Relaxed structures from a DFT study of interstitial O near the interface of amorphous HfO2 on amorphous InGaZnO4

They can include metastable forms and reference structures, such as a clean host or a free molecule. Learned potentials proposed many of the starting structures, and made any amorphous part.

A periodic cell (Ga20Hf40In20O161Zn20, charge -1, net moment 1 μB), relaxed in r2SCAN:
261
Lattice="11 0 0 0 11 0 0 0 26.3517" pbc="T T T"
O 7.862 1.016 0.07
O 6.025 8.375 0.114
In 1.717 9.299 0.216
O 4.354 5.694 0.423
O 5.175 0.077 0.461
Ga 0.876 4.314 0.723
O 3.421 8.245 0.667
In 9.517 2.141 0.887
O 10.368 5.561 0.851
Zn 5.227 2.012 1.005
O 0.209 7.933 1.12
O 7.615 9.753 1.54
Zn 6.961 7.48 1.602
O 7.169 5.41 1.689
In 4.842 9.546 1.808
O 0.741 10.282 1.837
In 1.882 1.042 1.883
In 9.69 9.534 1.854
O 0.75 2.836 1.993
O 1.833 5.347 2.009
Zn 7.26 0.579 2.074
O 3.651 2.16 2.202
Ga 8.996 5.494 2.206
In 3.643 6.571 2.208
O 8.776 7.43 2.299
O 6.613 2.409 2.372
Ga 0.664 6.771 2.491
O 9.223 3.654 2.638
O 9.245 0.859 2.654
O 5.345 7.733 2.802
O 3.208 10.461 2.79
Zn 6.191 4.2 2.922
Zn 2.962 3.764 2.956
O 1.999 7.826 3.14
O 5.841 10.846 3.406
O 4.513 4.872 3.493
Ga 1.639 9.63 3.546
O 10.456 5.921 3.631
Zn 4.234 0.939 3.71
In 0.104 3.84 3.792
Zn 8.149 2.445 3.853
O 10.306 9.283 3.917
O 1.226 0.641 4.071
O 7.631 5.967 4.543
In 9.099 7.586 4.512
In 10.203 0.369 4.59
O 1.988 3.989 4.633
In 5.763 7.153 4.784
Ga 6.82 10.357 4.857
O 3.655 6.772 4.975
O 7.269 8.627 4.981
O 6.79 3.241 5.064
O 8.176 0.638 5.24
O 10.195 2.646 5.202
O 3.767 1.742 5.4
O 2.136 9.497 5.373
In 3.634 4.77 5.645
Ga 7.259 4.796 5.918
In 2.035 0.619 6.078
Zn 5.466 2.11 6.104
Ga 2.978 8.034 6.076
O 5.97 0.043 6.357
O 5.618 5.561 6.361
O 9.88 7.531 6.465
O 10.97 10.755 6.494
O 4.737 8.435 6.722
Zn 0.341 8.822 6.799
Ga 10.676 3.088 6.939
Ga 7.805 0.932 7.092
O 1.765 7.474 7.302
O 0.08 4.805 7.446
O 8.364 4.883 7.386
Ga 4.845 10.105 7.493
O 1.044 1.943 7.578
Ga 9.757 6.125 7.599
O 6.538 2.18 7.726
O 3.274 4.463 7.702
O 3.114 10.69 7.714
O 9.247 2.162 7.761
Zn 5.463 6.92 7.786
Zn 1.766 5.685 8.092
O 8.51 10.595 8.137
In 10.458 0.447 8.484
O 7.126 7.267 8.695
O 0.552 9.565 8.824
In 7.862 3.427 8.927
Zn 2.182 2.228 9.088
O 5.757 10.369 9.058
Ga 4.356 4.423 9.344
O 4.456 6.375 9.337
O 10.095 6.823 9.341
In 7.579 9.154 9.284
Ga 2.332 9.999 9.304
O 4.11 2.505 9.434
Zn 5.657 1.325 9.45
O 6.221 4.46 9.882
O 3.666 8.902 9.933
O 1.861 5.939 10.022
Ga 10.844 8.422 10.127
O 2.228 0.511 10.274
O 7.289 1.874 10.35
O 10.236 1.062 10.457
O 8.989 4.01 10.599
In 6.286 6.56 10.585
Ga 3.112 7.208 10.569
O 9.233 9.205 10.687
O 1.514 2.876 10.825
Ga 9.531 5.761 10.767
Ga 4.943 9.839 11.004
O 1.383 8.285 11.118
O 6.463 8.752 11.108
O 3.625 4.411 11.154
O 5.117 0.645 11.323
Ga 1.661 4.624 11.342
In 8.52 0.551 11.431
Zn 0.838 0.754 11.629
In 3.568 2.027 11.576
O 8.138 6.545 11.625
Zn 6.946 3.271 11.752
O 10.913 5.276 11.857
O 4.506 6.827 11.956
In 9.969 3.271 12.425
O 0.177 10.157 12.616
Ga 4.38 5.026 12.737
In 8.547 8.53 12.67
O 4.261 9.543 12.749
O 8.206 2.145 12.901
O 6.222 4.585 12.938
Ga 0.994 8.554 12.994
O 7.998 10.532 13.13
O 2.658 0.941 13.227
O 0.233 1.897 13.249
O 1.542 4.302 13.299
O 10.364 7.603 13.34
Zn 5.401 8.125 13.331
O 4.013 3.224 13.386
O 1.929 6.934 13.412
Zn 7.627 5.807 13.643
O 9.375 4.703 13.891
O 7.13 7.651 13.864
Hf 0.199 5.826 14.006
Zn 10.882 0.129 14.167
Hf 2.125 2.616 14.21
Zn 3.283 10.389 14.246
O 4.21 5.649 14.54
Hf 7.811 0.966 14.716
O 1.843 9.001 14.794
O 6.12 2.256 15.158
Hf 2.936 7.176 15.192
O 4.665 8.253 15.171
Hf 5.339 4.117 15.271
O 9.432 0.089 15.457
O 7.095 5.16 15.555
O 8.966 2.498 15.684
O 1.614 5.657 15.707
O 1.015 0.294 15.765
O 0.9 2.797 15.803
O 10.154 6.066 15.818
O 3.508 2.882 15.873
O 6.554 10.861 15.899
O 3.974 10.681 16.049
Hf 8.947 4.458 16.069
Hf 4.928 1.302 16.55
Hf 10.503 1.443 16.704
Hf 5.692 9.15 16.656
Hf 1.115 9.62 16.831
O 7.373 8.084 16.907
O 2.275 7.789 17.107
O 10.656 8.171 17.171
O 5.357 4.301 17.301
Hf 0.526 6.316 17.338
Hf 2.009 3.354 17.414
O 10.785 4.172 17.461
O 4.933 7.446 17.795
O 8.201 4.694 17.915
O 10.487 10.609 17.883
Hf 6.586 6.135 18.015
Hf 8.909 8.742 18.111
O 6.034 1.508 18.165
O 9.338 1.967 18.323
O 3.563 2.23 18.294
O 2.318 10.214 18.271
O 1.088 1.876 18.38
O 2.054 5.151 18.474
O 5.12 9.915 18.562
O 7.943 10.397 18.662
Hf 3.492 8.489 18.973
O 8.009 7.183 19.138
Hf 5.282 3.272 19.175
Hf 9.765 3.816 19.216
O 10.552 6.031 19.215
Hf 9.578 0.445 19.625
Hf 2.591 0.808 19.619
O 5.73 5.379 19.634
O 1.623 7.778 19.694
Hf 6.282 0.18 19.806
O 9.917 8.768 19.977
O 6.868 2.662 20.248
Hf 1.331 5.749 20.317
O 4.592 1.256 20.405
O 8.619 4.827 20.493
O 0.453 0.159 20.554
O 0.446 3.966 20.598
O 4.221 7.613 20.644
O 2.966 9.941 20.597
O 9.65 2.243 20.772
O 4.135 3.828 20.76
Hf 9.209 6.746 20.779
O 8.064 0.177 20.997
Hf 0.722 9.116 21.024
O 2.26 1.958 21.311
Hf 4.629 5.726 21.542
O 5.966 9.852 21.486
O 0.1 6.936 21.71
Hf 0.366 2.221 21.827
Hf 7.623 3.614 21.816
O 2.503 5.899 21.935
O 7.914 7.778 21.897
O 6.449 5.221 22.235
Hf 4.132 9.2 22.241
Hf 4.13 2.325 22.287
Hf 7.876 9.743 22.424
O 2.021 8.652 22.57
O 10.065 9.522 22.551
O 4.012 0.207 22.83
O 6.16 2.457 22.909
O 8.829 5.434 22.885
O 5.035 7.369 23.09
O 4.108 4.275 23.184
O 8.736 2.791 23.336
O 0.594 0.785 23.424
Hf 1.494 6.911 23.402
O 0.402 3.374 23.489
Hf 7.214 6.67 23.555
O 8.497 0.041 24.04
O 7.218 8.713 24.132
O 3.25 2.106 24.275
Hf 9.675 4.364 24.379
Hf 10.396 10.388 24.365
O 3.909 9.25 24.509
O 6.109 0.269 24.552
Hf 7.283 1.967 24.589
O 0.051 5.999 24.558
O 2.914 6.318 24.68
Hf 4.111 0.226 24.852
O 5.855 5.795 24.873
O 0.591 8.605 24.878
Hf 1.19 2.037 24.97
Hf 3.981 4.32 25.147
O 8.466 6.345 25.256
Hf 4.544 7.395 25.302
O 5.544 3.041 25.732
O 8.217 3.577 25.662
Hf 7.259 9.988 25.788
O 10.783 0.772 25.901
O 10.75 3.294 25.928
Hf 10.142 7.244 25.859
O 9.291 9.22 25.92
O 2.245 3.668 25.996
O 2.368 0.376 26.099
Zn 6.812 4.802 26.25

A periodic cell (Ga20Hf40In20O161Zn20, charge -1, net moment 1 μB), relaxed in r2SCAN:
261
Lattice="11 0 0 0 11 0 0 0 26.3517" pbc="T T T"
O 7.86 0.976 0.072
O 5.989 8.368 0.086
In 1.688 9.287 0.195
O 4.294 5.705 0.422
O 5.173 0.064 0.46
Ga 0.911 4.287 0.741
O 3.389 8.247 0.682
O 10.362 5.521 0.83
In 9.505 2.112 0.891
Zn 5.244 1.999 1
O 0.187 7.92 1.108
O 7.599 9.71 1.535
Zn 6.976 7.47 1.552
O 7.177 5.386 1.675
In 4.84 9.528 1.804
In 9.687 9.528 1.847
O 0.751 10.268 1.835
In 1.903 1.021 1.903
O 0.805 2.831 2.032
O 1.825 5.343 2.023
Zn 7.259 0.543 2.076
O 3.676 2.14 2.212
Ga 8.999 5.47 2.209
In 3.629 6.564 2.229
O 8.778 7.407 2.302
O 6.626 2.384 2.384
Ga 0.651 6.766 2.48
O 9.252 0.812 2.633
O 9.234 3.624 2.641
O 5.355 7.71 2.781
O 3.216 10.44 2.813
Zn 6.165 4.186 2.854
Zn 2.959 3.733 2.972
O 1.981 7.811 3.15
O 5.85 10.824 3.409
O 4.513 4.854 3.488
Ga 1.631 9.614 3.55
O 10.454 5.903 3.625
Zn 4.251 0.92 3.721
In 0.113 3.834 3.804
Zn 8.13 2.45 3.859
O 10.308 9.273 3.913
O 1.224 0.625 4.073
O 7.641 5.95 4.545
In 9.102 7.574 4.507
In 10.199 0.36 4.585
O 1.997 3.982 4.653
In 5.778 7.137 4.761
Ga 6.824 10.343 4.865
O 3.668 6.772 4.96
O 7.273 8.614 4.989
O 6.793 3.219 5.097
O 8.175 0.635 5.235
O 10.199 2.636 5.207
O 3.766 1.72 5.405
O 2.114 9.478 5.384
In 3.641 4.772 5.65
Ga 7.258 4.786 5.923
In 2.029 0.611 6.079
Zn 5.457 2.104 6.117
Ga 2.982 8.023 6.073
O 5.976 0.038 6.364
O 5.619 5.563 6.36
O 9.886 7.522 6.46
O 10.963 10.753 6.492
O 4.732 8.437 6.723
Zn 0.351 8.815 6.783
Ga 10.676 3.08 6.943
Ga 7.802 0.938 7.089
O 1.772 7.457 7.299
O 8.356 4.886 7.399
O 0.077 4.797 7.454
Ga 4.839 10.106 7.494
O 1.041 1.937 7.583
Ga 9.757 6.121 7.599
O 6.532 2.176 7.742
O 3.279 4.463 7.708
O 3.11 10.693 7.716
O 9.242 2.163 7.763
Zn 5.462 6.925 7.781
Zn 1.765 5.675 8.098
O 8.503 10.597 8.133
In 10.454 0.439 8.48
O 7.121 7.276 8.696
O 0.549 9.556 8.814
In 7.864 3.426 8.936
Zn 2.179 2.226 9.093
O 5.747 10.374 9.064
O 4.459 6.374 9.338
O 10.093 6.815 9.343
In 7.578 9.161 9.286
Ga 2.322 10 9.303
O 4.107 2.51 9.44
Ga 4.355 4.426 9.354
Zn 5.658 1.335 9.455
O 6.222 4.459 9.915
O 3.658 8.899 9.922
O 1.859 5.936 10.032
Ga 10.84 8.418 10.118
O 2.223 0.51 10.276
O 7.286 1.882 10.361
O 10.236 1.058 10.451
O 8.976 4.011 10.622
In 6.288 6.572 10.582
Ga 3.11 7.21 10.566
O 9.232 9.202 10.685
O 1.516 2.88 10.833
Ga 9.522 5.763 10.774
Ga 4.937 9.853 10.979
O 1.374 8.293 11.118
O 6.456 8.761 11.11
O 3.627 4.411 11.167
O 5.113 0.658 11.322
In 8.524 0.57 11.438
Ga 1.654 4.628 11.357
Zn 0.833 0.773 11.632
In 3.567 2.042 11.581
O 8.133 6.553 11.631
Zn 6.953 3.306 11.756
O 10.901 5.282 11.876
O 4.505 6.832 11.953
In 9.955 3.295 12.465
O 0.164 10.175 12.621
Ga 4.386 5.04 12.742
In 8.55 8.542 12.67
O 4.253 9.569 12.723
O 8.198 2.163 12.909
O 6.227 4.591 12.997
Ga 0.984 8.572 12.991
O 8.008 10.547 13.137
O 2.654 0.961 13.221
O 0.227 1.916 13.262
O 1.538 4.314 13.311
Zn 5.403 8.152 13.291
O 4.019 3.239 13.403
O 1.915 6.948 13.407
O 10.359 7.619 13.366
Zn 7.625 5.83 13.691
O 9.355 4.727 13.931
O 7.12 7.669 13.853
Hf 0.189 5.839 14.024
Zn 10.872 0.149 14.174
Hf 2.13 2.628 14.222
Zn 3.297 10.413 14.233
O 4.206 5.669 14.545
Hf 7.82 0.987 14.723
O 1.849 9.031 14.779
O 4.646 8.293 15.121
O 6.141 2.287 15.176
Hf 2.935 7.194 15.17
Hf 5.335 4.128 15.264
O 9.434 0.112 15.478
O 7.081 5.216 15.643
O 8.973 2.521 15.686
O 1.606 5.683 15.698
O 1.027 0.343 15.752
O 0.925 2.84 15.822
O 3.525 2.9 15.882
O 10.15 6.063 15.857
O 6.552 10.899 15.9
O 3.984 10.723 16.041
Hf 8.949 4.466 16.133
Hf 4.957 1.332 16.578
Hf 5.67 9.177 16.603
Hf 10.516 1.491 16.726
O 7.388 8.185 16.773
Hf 1.137 9.659 16.801
O 2.295 7.804 17.092
O 10.691 8.203 17.109
O 5.348 4.286 17.304
Hf 0.553 6.351 17.337
Hf 2.039 3.349 17.437
O 10.728 4.108 17.5
O 4.946 7.46 17.744
O 10.499 10.626 17.852
O 8.176 4.675 17.988
Hf 6.542 6.119 17.952
Hf 8.906 8.816 17.956
O 6.078 1.514 18.199
O 9.325 1.943 18.339
O 3.599 2.211 18.295
O 2.334 10.213 18.262
O 1.126 1.853 18.375
O 2.047 5.155 18.469
O 5.105 9.903 18.537
O 7.939 10.415 18.616
O 8.007 7.249 18.996
Hf 3.483 8.476 18.953
Hf 5.348 3.289 19.2
O 10.553 6.043 19.159
Hf 9.689 3.798 19.265
Hf 9.579 0.413 19.628
Hf 2.624 0.806 19.601
O 5.703 5.426 19.588
O 1.613 7.779 19.663
Hf 6.27 0.093 19.778
O 9.914 8.85 19.895
O 6.998 2.893 20.226
Hf 1.286 5.731 20.317
O 4.682 1.281 20.421
O 0.487 0.162 20.543
O 0.454 3.938 20.586
Hf 9.211 6.903 20.602
O 4.197 7.607 20.631
O 2.98 9.938 20.583
O 8.761 4.932 20.672
O 9.694 2.192 20.769
O 4.154 3.828 20.756
O 8.033 0.162 20.97
Hf 0.746 9.125 20.998
O 2.304 1.942 21.294
Hf 4.579 5.732 21.525
O 5.967 9.786 21.46
O 0.057 6.961 21.66
Hf 0.403 2.165 21.807
Hf 7.624 3.716 21.916
O 2.453 5.899 21.934
O 7.967 7.729 21.926
O 6.392 5.296 22.192
Hf 4.122 9.191 22.247
Hf 4.157 2.322 22.289
Hf 7.886 9.722 22.409
O 2.006 8.645 22.549
O 10.066 9.534 22.504
O 4.045 0.191 22.822
O 6.179 2.495 22.923
O 4.992 7.377 23.111
O 4.08 4.266 23.186
O 8.593 5.268 23.207
O 8.781 2.688 23.331
O 0.632 0.746 23.421
Hf 1.43 6.918 23.402
O 0.455 3.317 23.489
Hf 7.137 6.689 23.591
O 8.495 0.013 24.025
O 7.186 8.738 24.099
O 3.274 2.074 24.272
Hf 10.394 10.368 24.349
Hf 9.766 4.192 24.381
O 6.114 0.256 24.546
O 10.932 5.987 24.499
O 3.855 9.246 24.522
Hf 7.295 1.934 24.592
O 2.839 6.332 24.675
Hf 4.124 0.208 24.857
O 5.788 5.751 24.874
O 0.566 8.575 24.854
Hf 1.239 1.975 24.988
Hf 4.023 4.291 25.157
Hf 4.471 7.378 25.325
O 8.287 6.536 25.441
O 5.565 3.005 25.72
O 8.275 3.517 25.697
Hf 7.259 9.962 25.782
O 10.791 0.727 25.885
Hf 10.082 7.214 25.867
O 9.296 9.234 25.918
O 10.806 3.224 25.968
O 2.274 3.64 26.003
O 2.376 0.371 26.107
Zn 6.966 4.89 26.175

A periodic cell (Ga20Hf40In20O161Zn20), relaxed in r2SCAN:
261
Lattice="11 0 0 0 11 0 0 0 26.3517" pbc="T T T"
O 7.911 1.044 0.079
O 6.075 8.399 0.105
In 1.748 9.311 0.231
O 4.384 5.718 0.448
O 5.21 0.085 0.472
Ga 0.883 4.343 0.708
O 3.46 8.27 0.683
In 9.572 2.151 0.91
O 10.382 5.588 0.854
Zn 5.259 2.021 1.008
O 0.235 7.953 1.113
O 7.641 9.775 1.541
Zn 7.002 7.504 1.59
O 7.198 5.429 1.69
In 4.861 9.572 1.829
O 0.757 10.292 1.841
In 1.895 1.043 1.89
In 9.71 9.557 1.857
O 0.762 2.845 1.974
O 1.855 5.374 1.974
Zn 7.294 0.598 2.08
O 3.668 2.155 2.18
Ga 9.016 5.511 2.216
In 3.658 6.608 2.226
O 8.809 7.455 2.3
O 6.636 2.412 2.387
Ga 0.674 6.775 2.474
O 9.281 0.841 2.649
O 9.235 3.66 2.631
O 5.391 7.752 2.779
O 3.21 10.459 2.821
Zn 2.949 3.775 2.863
Zn 6.222 4.209 2.905
O 1.999 7.834 3.135
O 4.522 4.864 3.438
O 5.855 10.857 3.4
O 10.475 5.929 3.627
Ga 1.618 9.628 3.556
Zn 4.249 0.952 3.702
In 0.11 3.841 3.784
Zn 8.166 2.467 3.879
O 10.356 9.287 3.922
O 1.214 0.656 4.072
O 7.691 5.99 4.542
In 9.149 7.599 4.52
In 10.191 0.372 4.592
O 2 4.014 4.557
In 5.83 7.205 4.747
Ga 6.844 10.393 4.849
O 3.711 6.832 4.895
O 7.325 8.671 4.982
O 6.777 3.287 5.05
O 8.17 0.695 5.23
O 10.148 2.66 5.177
O 3.751 1.761 5.37
O 2.085 9.474 5.397
In 3.686 4.808 5.489
Ga 7.276 4.824 5.911
Ga 3.012 8.036 6.049
In 2.023 0.653 6.051
Zn 5.428 2.183 6.078
O 5.97 0.11 6.325
O 5.651 5.629 6.306
O 9.908 7.519 6.488
O 10.963 10.736 6.483
O 4.76 8.504 6.667
Zn 0.387 8.798 6.765
Ga 10.592 3.079 6.922
Ga 7.719 0.992 7.09
O 1.833 7.447 7.311
O 0.048 4.791 7.398
O 8.323 4.894 7.429
O 0.979 1.953 7.525
O 3.295 4.479 7.492
Ga 4.858 10.164 7.459
Ga 9.731 6.117 7.623
O 6.449 2.257 7.73
Zn 5.563 7.013 7.688
O 3.122 10.745 7.668
O 9.176 2.179 7.77
Zn 1.746 5.618 7.947
O 8.437 10.597 8.051
In 10.387 0.387 8.416
O 7.177 7.302 8.676
O 0.556 9.506 8.817
In 7.798 3.457 8.972
O 5.71 10.436 9.043
Zn 1.996 2.286 9.081
Ga 4.23 4.553 9.146
O 4.491 6.464 9.188
Ga 2.332 10.016 9.203
In 7.523 9.221 9.27
O 10.196 6.669 9.371
Zn 5.478 1.415 9.45
O 3.897 2.725 9.528
O 6.068 4.477 9.95
O 2.35 5.455 9.922
O 3.601 8.932 9.949
Ga 10.845 8.349 10.098
O 2.087 0.512 10.182
O 7.161 1.934 10.327
O 10.107 0.887 10.381
In 6.262 6.601 10.519
Ga 3.116 7.167 10.459
O 9.205 9.031 10.608
O 8.996 3.945 10.657
O 1.246 2.805 10.825
Ga 9.557 5.684 10.823
O 1.368 7.87 11.039
O 6.423 8.796 11.091
Ga 4.861 9.88 11.074
O 4.952 0.716 11.288
Ga 1.585 4.507 11.332
In 8.375 0.648 11.397
In 3.288 1.917 11.508
Zn 0.653 0.537 11.561
O 8.077 6.427 11.604
Zn 6.679 3.264 11.738
O 4.453 6.712 11.808
O 10.994 5.249 11.912
O 3.178 3.987 12.18
O 0.186 9.869 12.464
In 9.832 3.255 12.583
In 8.5 8.397 12.554
O 4.155 9.413 12.739
O 7.908 2.141 12.928
Ga 4.277 5.229 12.878
Ga 1.002 8.293 12.924
O 2.42 0.869 13.07
O 5.952 4.409 13.108
O 8.131 10.486 13.077
O 10.692 1.473 13.178
O 10.311 7.49 13.342
O 1.927 6.666 13.431
Zn 5.422 8.262 13.464
Zn 7.449 5.733 13.664
O 0.674 3.771 13.849
O 7.098 7.609 13.844
O 9.17 4.758 13.911
Zn 10.171 10.599 13.923
Hf 0.139 5.73 14.135
Zn 3.208 10.341 14.091
Hf 1.381 1.972 14.379
Hf 7.505 1.004 14.67
O 3.309 3.017 14.683
O 4.227 5.677 14.677
O 1.819 8.862 14.69
Hf 2.918 7.188 15.243
O 0.516 0.118 15.325
O 5.894 2.193 15.289
O 4.635 8.304 15.327
Hf 5.27 4.108 15.485
O 8.92 10.892 15.528
O 8.751 2.445 15.618
O 7.037 5.114 15.627
O 6.118 10.753 15.702
O 1.579 5.72 15.79
O 10.087 6.04 15.909
O 3.167 10.992 15.918
O 3.513 2.927 16.144
Hf 8.873 4.436 16.096
O 0.819 2.307 16.286
Hf 10.098 1.166 16.588
Hf 4.735 1.036 16.66
Hf 5.874 8.963 16.733
Hf 1.289 9.75 16.696
O 7.535 7.937 16.943
O 2.388 7.911 17.134
O 10.779 8.259 17.139
Hf 0.52 6.371 17.403
O 10.85 4.238 17.504
O 5.353 4.39 17.465
Hf 1.841 3.331 17.68
O 10.562 10.646 17.84
O 8.232 4.649 17.957
O 5.082 7.48 17.969
O 6.015 1.549 18.131
Hf 6.679 6.105 18.188
Hf 9.023 8.721 18.166
O 5.009 10.116 18.249
O 9.362 1.94 18.314
O 3.51 2.173 18.326
O 2.249 10.336 18.329
O 2.056 5.205 18.551
O 7.954 10.368 18.593
Hf 3.504 8.57 18.994
O 1.067 2.194 19.056
Hf 5.261 3.236 19.218
Hf 9.869 3.759 19.248
O 8.103 7.191 19.248
O 10.564 6.108 19.272
Hf 9.713 0.407 19.671
O 1.655 7.83 19.705
Hf 6.393 0.318 19.805
Hf 2.609 0.846 19.761
O 5.828 5.336 19.783
O 9.979 8.994 19.974
O 6.874 2.535 20.263
O 4.621 1.28 20.427
Hf 1.373 5.832 20.384
O 8.632 4.745 20.472
O 0.545 0.161 20.648
O 4.251 7.626 20.646
O 3.071 9.95 20.6
O 9.721 2.215 20.759
O 4.146 3.832 20.804
O 0.383 4.133 20.785
Hf 9.247 6.622 20.903
O 8.147 0.194 20.961
Hf 0.759 9.135 21.074
O 6.028 9.898 21.408
O 2.33 1.971 21.488
Hf 4.676 5.741 21.597
O 0.143 7.035 21.742
Hf 0.423 2.292 21.846
Hf 7.624 3.583 21.808
O 7.965 7.795 21.897
O 2.552 5.947 21.987
Hf 4.213 9.213 22.246
O 6.512 5.205 22.303
Hf 4.177 2.346 22.358
Hf 7.931 9.753 22.402
O 2.101 8.695 22.591
O 10.095 9.545 22.578
O 8.929 5.517 22.829
O 4.086 0.212 22.851
O 6.214 2.454 22.927
O 5.106 7.379 23.084
O 4.163 4.298 23.229
O 8.787 2.841 23.3
O 0.601 0.831 23.446
O 0.455 3.41 23.526
Hf 1.551 6.972 23.458
Hf 7.253 6.705 23.57
O 8.531 0.093 24.025
O 7.252 8.761 24.112
O 3.305 2.112 24.325
Hf 9.722 4.402 24.367
Hf 10.421 10.43 24.381
O 3.973 9.251 24.515
O 6.146 0.308 24.581
Hf 7.356 1.979 24.595
O 0.101 6.027 24.575
O 2.959 6.347 24.709
Hf 4.149 0.225 24.876
O 5.902 5.839 24.904
O 0.629 8.63 24.88
Hf 1.226 2.057 24.988
Hf 4.017 4.346 25.194
O 8.514 6.354 25.225
Hf 4.593 7.415 25.334
O 8.253 3.611 25.623
O 5.588 3.083 25.765
Hf 7.286 10.017 25.794
O 10.823 0.796 25.929
O 10.764 3.32 25.921
Hf 10.171 7.276 25.857
O 9.316 9.246 25.911
O 2.272 3.691 26.01
O 2.399 0.369 26.108
Zn 6.841 4.797 26.258
